Relaxed structures: Os(0001) on InTaO4(010) (wolframite structure)

The metal film is strained to fit the substrate, and the learned potential PET-MAD placed it. DFT then relaxed the substrate's upper half and the film's two nearest planes, with the rest of the film rigid.

The substrate's slab alone (16 In, 64 O and 16 Ta atoms), relaxed in r2SCAN+rVV10:
96
Lattice="-0.2189 9.6596 0 -10.3097 0 0 0 0 29.8213" pbc="T T F"
O -7.448 1.256 5.5
O -2.293 1.256 5.5
O -5.545 3.577 5.501
O -0.39 3.577 5.501
O -7.558 6.086 5.5
O -2.403 6.086 5.5
O -5.654 8.406 5.501
O -0.499 8.406 5.501
In -9.018 0.001 6.025
In -3.864 0.001 6.025
In -9.128 4.831 6.025
In -3.973 4.831 6.025
Ta -6.496 2.417 6.626
Ta -1.342 2.417 6.626
Ta -6.606 7.246 6.626
Ta -1.451 7.246 6.626
O -10.067 1.354 7.151
O -4.913 1.354 7.151
O -8.081 3.478 7.151
O -2.926 3.478 7.151
O -10.177 6.184 7.151
O -5.022 6.184 7.151
O -8.19 8.308 7.151
O -3.035 8.308 7.151
O -7.455 1.372 8.291
O -2.3 1.372 8.291
O -5.54 3.458 8.292
O -0.385 3.458 8.292
O -7.564 6.202 8.291
O -2.409 6.202 8.291
O -5.65 8.288 8.292
O -0.495 8.288 8.292
Ta -9.075 2.415 8.741
Ta -3.92 2.415 8.741
Ta -9.184 7.244 8.741
Ta -4.03 7.244 8.741
In -6.443 0 9.555
In -1.289 0 9.555
In -6.553 4.83 9.555
In -1.398 4.83 9.555
O -9.827 1.162 9.925
O -4.672 1.162 9.925
O -8.325 3.667 9.925
O -3.17 3.667 9.925
O -9.936 5.992 9.925
O -4.782 5.992 9.925
O -8.434 8.497 9.925
O -3.279 8.497 9.925
O -7.25 1.163 11.269
O -2.096 1.163 11.269
O -5.746 3.666 11.269
O -0.591 3.666 11.269
O -7.36 5.993 11.269
O -2.205 5.993 11.269
O -5.856 8.495 11.269
O -0.701 8.495 11.269
In -9.021 -0.001 11.653
In -3.866 -0.001 11.653
In -9.13 4.829 11.653
In -3.976 4.829 11.653
Ta -6.498 2.414 12.454
Ta -1.343 2.414 12.454
Ta -6.608 7.244 12.454
Ta -1.453 7.244 12.454
O -10.036 1.372 12.91
O -4.881 1.372 12.91
O -8.115 3.457 12.911
O -2.96 3.457 12.911
O -10.145 6.201 12.91
O -4.99 6.201 12.91
O -8.225 8.287 12.911
O -3.07 8.287 12.911
O -7.493 1.351 14.045
O -2.338 1.351 14.045
O -5.503 3.478 14.045
O -0.348 3.478 14.045
O -7.602 6.181 14.045
O -2.448 6.181 14.045
O -5.613 8.307 14.045
O -0.458 8.307 14.045
Ta -9.075 2.414 14.574
Ta -3.921 2.414 14.574
Ta -9.185 7.244 14.574
Ta -4.03 7.244 14.574
In -6.443 -0.001 15.172
In -1.289 -0.001 15.172
In -6.553 4.829 15.172
In -1.398 4.829 15.172
O -10.028 1.255 15.699
O -4.873 1.255 15.699
O -8.123 3.574 15.699
O -2.968 3.574 15.699
O -10.137 6.085 15.699
O -4.983 6.085 15.699
O -8.233 8.404 15.699
O -3.078 8.404 15.699

The strained film alone (60 Os atoms), relaxed in r2SCAN+rVV10:
60
Lattice="-0.2189 9.6596 0 -10.3097 0 0 0 0 29.8213" pbc="T T F"
Os -1.392 0.35 18.047
Os -4.156 0.994 18.047
Os -6.92 1.638 18.047
Os -9.684 2.282 18.047
Os -2.138 2.926 18.047
Os -4.902 3.57 18.047
Os -7.666 4.214 18.047
Os -0.12 4.858 18.047
Os -2.884 5.502 18.047
Os -5.648 6.145 18.047
Os -8.412 6.789 18.047
Os -0.866 7.433 18.047
Os -3.63 8.077 18.047
Os -6.393 8.721 18.047
Os -9.157 9.365 18.047
Os -5.734 0.574 20.112
Os -8.498 1.218 20.112
Os -0.952 1.862 20.112
Os -3.716 2.506 20.112
Os -6.48 3.15 20.111
Os -9.244 3.794 20.112
Os -1.698 4.438 20.112
Os -4.462 5.082 20.112
Os -7.226 5.726 20.112
Os -9.99 6.37 20.112
Os -2.444 7.014 20.112
Os -5.208 7.658 20.112
Os -7.971 8.302 20.112
Os -0.426 8.946 20.112
Os -3.189 9.59 20.112
Os -1.399 0.343 22.237
Os -4.163 0.987 22.237
Os -6.927 1.631 22.237
Os -9.691 2.275 22.237
Os -2.145 2.919 22.237
Os -4.909 3.563 22.237
Os -7.673 4.207 22.237
Os -0.127 4.851 22.237
Os -2.891 5.495 22.237
Os -5.655 6.139 22.237
Os -8.418 6.783 22.237
Os -0.873 7.427 22.237
Os -3.636 8.07 22.237
Os -6.4 8.714 22.237
Os -9.164 9.358 22.237
Os -5.757 0.558 24.392
Os -8.521 1.201 24.392
Os -0.975 1.845 24.392
Os -3.739 2.489 24.392
Os -6.503 3.133 24.392
Os -9.267 3.777 24.392
Os -1.721 4.421 24.392
Os -4.485 5.065 24.392
Os -7.249 5.709 24.392
Os -10.012 6.353 24.392
Os -2.467 6.997 24.392
Os -5.23 7.641 24.392
Os -7.994 8.285 24.392
Os -0.448 8.929 24.392
Os -3.212 9.573 24.392
